Relaxed structures: Mg3AsSb

In Mg3AsSb, one Mg atom in 18 (10-fold site) was replaced by Li, Na or In. All runs used one cell of 30 atoms, in which the atoms and the lattice relaxed.

Mg3AsSb (Pm), relaxed in PBE:
{"group": "Pm", "cell": {"a": 4.414, "b": 4.642, "c": 6.58, "beta": 90.09}, "sites": [["As", "1b", 0.0004, 0.5, 0.369], ["Mg", "1a", 0.9998, 0, 0.1556], ["Mg", "1b", 0.4998, 0.5, 0.1271], ["Mg", "1b", 0.501, 0.5, 0.6155], ["Sb", "1a", 0.4991, 0, 0.8767]]}

Li substituting for Mg (10-fold site) in Mg3AsSb (Pm), 1 in 18, relaxed in PBE:
30
Lattice="-4.3209 -4.6679 -6.6177 4.3209 -4.6679 6.6177 -8.6273 4.6679 6.608" pbc="T T T"
Mg -4.263 -4.626 -5.523
Mg -2.169 -7.002 -2.565
Mg -6.461 -2.334 -2.568
Mg -2.167 -2.334 -2.626
Sb -2.13 -4.663 -0.852
Mg -2.142 -7.002 0.823
Mg -6.503 -2.334 0.82
Mg -2.134 -2.334 0.797
Mg -4.312 -4.674 1.065
Mg 0.058 -4.71 1.094
Mg -8.689 0.044 1.125
Mg -4.312 0.006 1.065
As -0.024 -7.002 2.444
As -8.639 -2.334 2.434
As -4.315 -2.334 2.415
As 0.008 -2.334 2.419
Mg -6.477 -2.334 4.104
Mg -2.152 -2.334 4.056
Mg -6.498 2.334 4.089
Sb -6.45 -4.66 5.77
Sb -2.19 -4.664 5.786
Sb 2.191 -4.672 5.765
Sb -6.45 -0.008 5.77
Sb -2.19 -0.004 5.786
Li -6.456 -2.334 7.429
Mg -6.457 2.334 7.368
Mg -2.177 -2.334 7.468
Mg -4.368 -0.044 7.742
As 0.01 -2.334 9.04
As -4.292 -2.334 9.075

Na substituting for Mg (10-fold site) in Mg3AsSb (Pm), 1 in 18, relaxed in PBE:
30
Lattice="-4.3441 -4.6948 -6.6385 4.3441 -4.6948 6.6385 -8.6698 4.6948 6.6262" pbc="T T T"
Mg -4.305 -4.667 -5.533
Mg -2.177 -7.042 -2.57
Mg -6.562 -2.347 -2.566
Mg -2.176 -2.347 -2.616
Sb -2.137 -4.691 -0.852
Mg -2.146 -7.042 0.829
Mg -6.533 -2.347 0.818
Mg -2.145 -2.347 0.799
Mg -4.334 -4.7 1.05
Mg 0.039 -4.723 1.106
Mg -8.712 0.034 1.138
Mg -4.334 0.005 1.05
As -8.675 -2.347 2.445
As -4.333 -2.347 2.408
As 0.004 -2.347 2.434
As -0.088 -7.042 2.513
Mg -6.499 -2.347 4.105
Mg -2.169 -2.347 4.069
Mg -6.477 2.347 4.08
Sb -6.473 -4.749 5.75
Sb -2.204 -4.689 5.808
Sb 2.207 -4.699 5.787
Sb -2.204 -0.005 5.808
Sb -6.473 0.054 5.75
Na -6.497 -2.347 7.418
Mg -6.486 2.347 7.401
Mg -2.198 -2.347 7.489
Mg -4.368 -0.034 7.776
As 0.013 -2.347 9.025
As -4.26 -2.347 9.152

In substituting for Mg (10-fold site) in Mg3AsSb (Pm), 1 in 18, relaxed in PBE:
30
Lattice="-4.4425 -4.6566 -6.6023 4.4425 -4.6566 6.6023 -8.9135 4.6566 6.6214" pbc="T T T"
Mg -4.453 -4.655 -5.552
Mg -2.227 -6.985 -2.535
Mg -6.779 -2.328 -2.513
Mg -2.195 -2.328 -2.537
Sb -2.212 -4.654 -0.811
Mg -2.203 -6.985 0.843
Mg -2.225 -2.328 0.847
Mg -6.694 -2.328 0.852
Mg -4.456 -4.645 0.985
Mg -4.456 -0.012 0.985
Mg -0.01 -4.658 1.05
Mg -8.909 0.004 1.063
As -4.463 -2.328 2.422
As -0.007 -2.328 2.448
As -0.069 -6.985 2.518
As -8.915 -2.328 2.457
Mg -6.513 2.328 4.035
Mg -6.681 -2.328 4.062
Mg -2.248 -2.328 4.062
Sb -6.707 -4.704 5.777
Sb -2.269 -4.652 5.801
Sb 2.231 -4.659 5.791
Sb -6.707 0.047 5.777
Sb -2.269 -0.005 5.801
In -6.672 -2.328 7.457
Mg -2.252 -2.328 7.454
Mg -6.697 2.328 7.474
Mg -4.466 -0.004 7.665
As 0.014 -2.328 8.966
As -4.376 -2.328 9.14
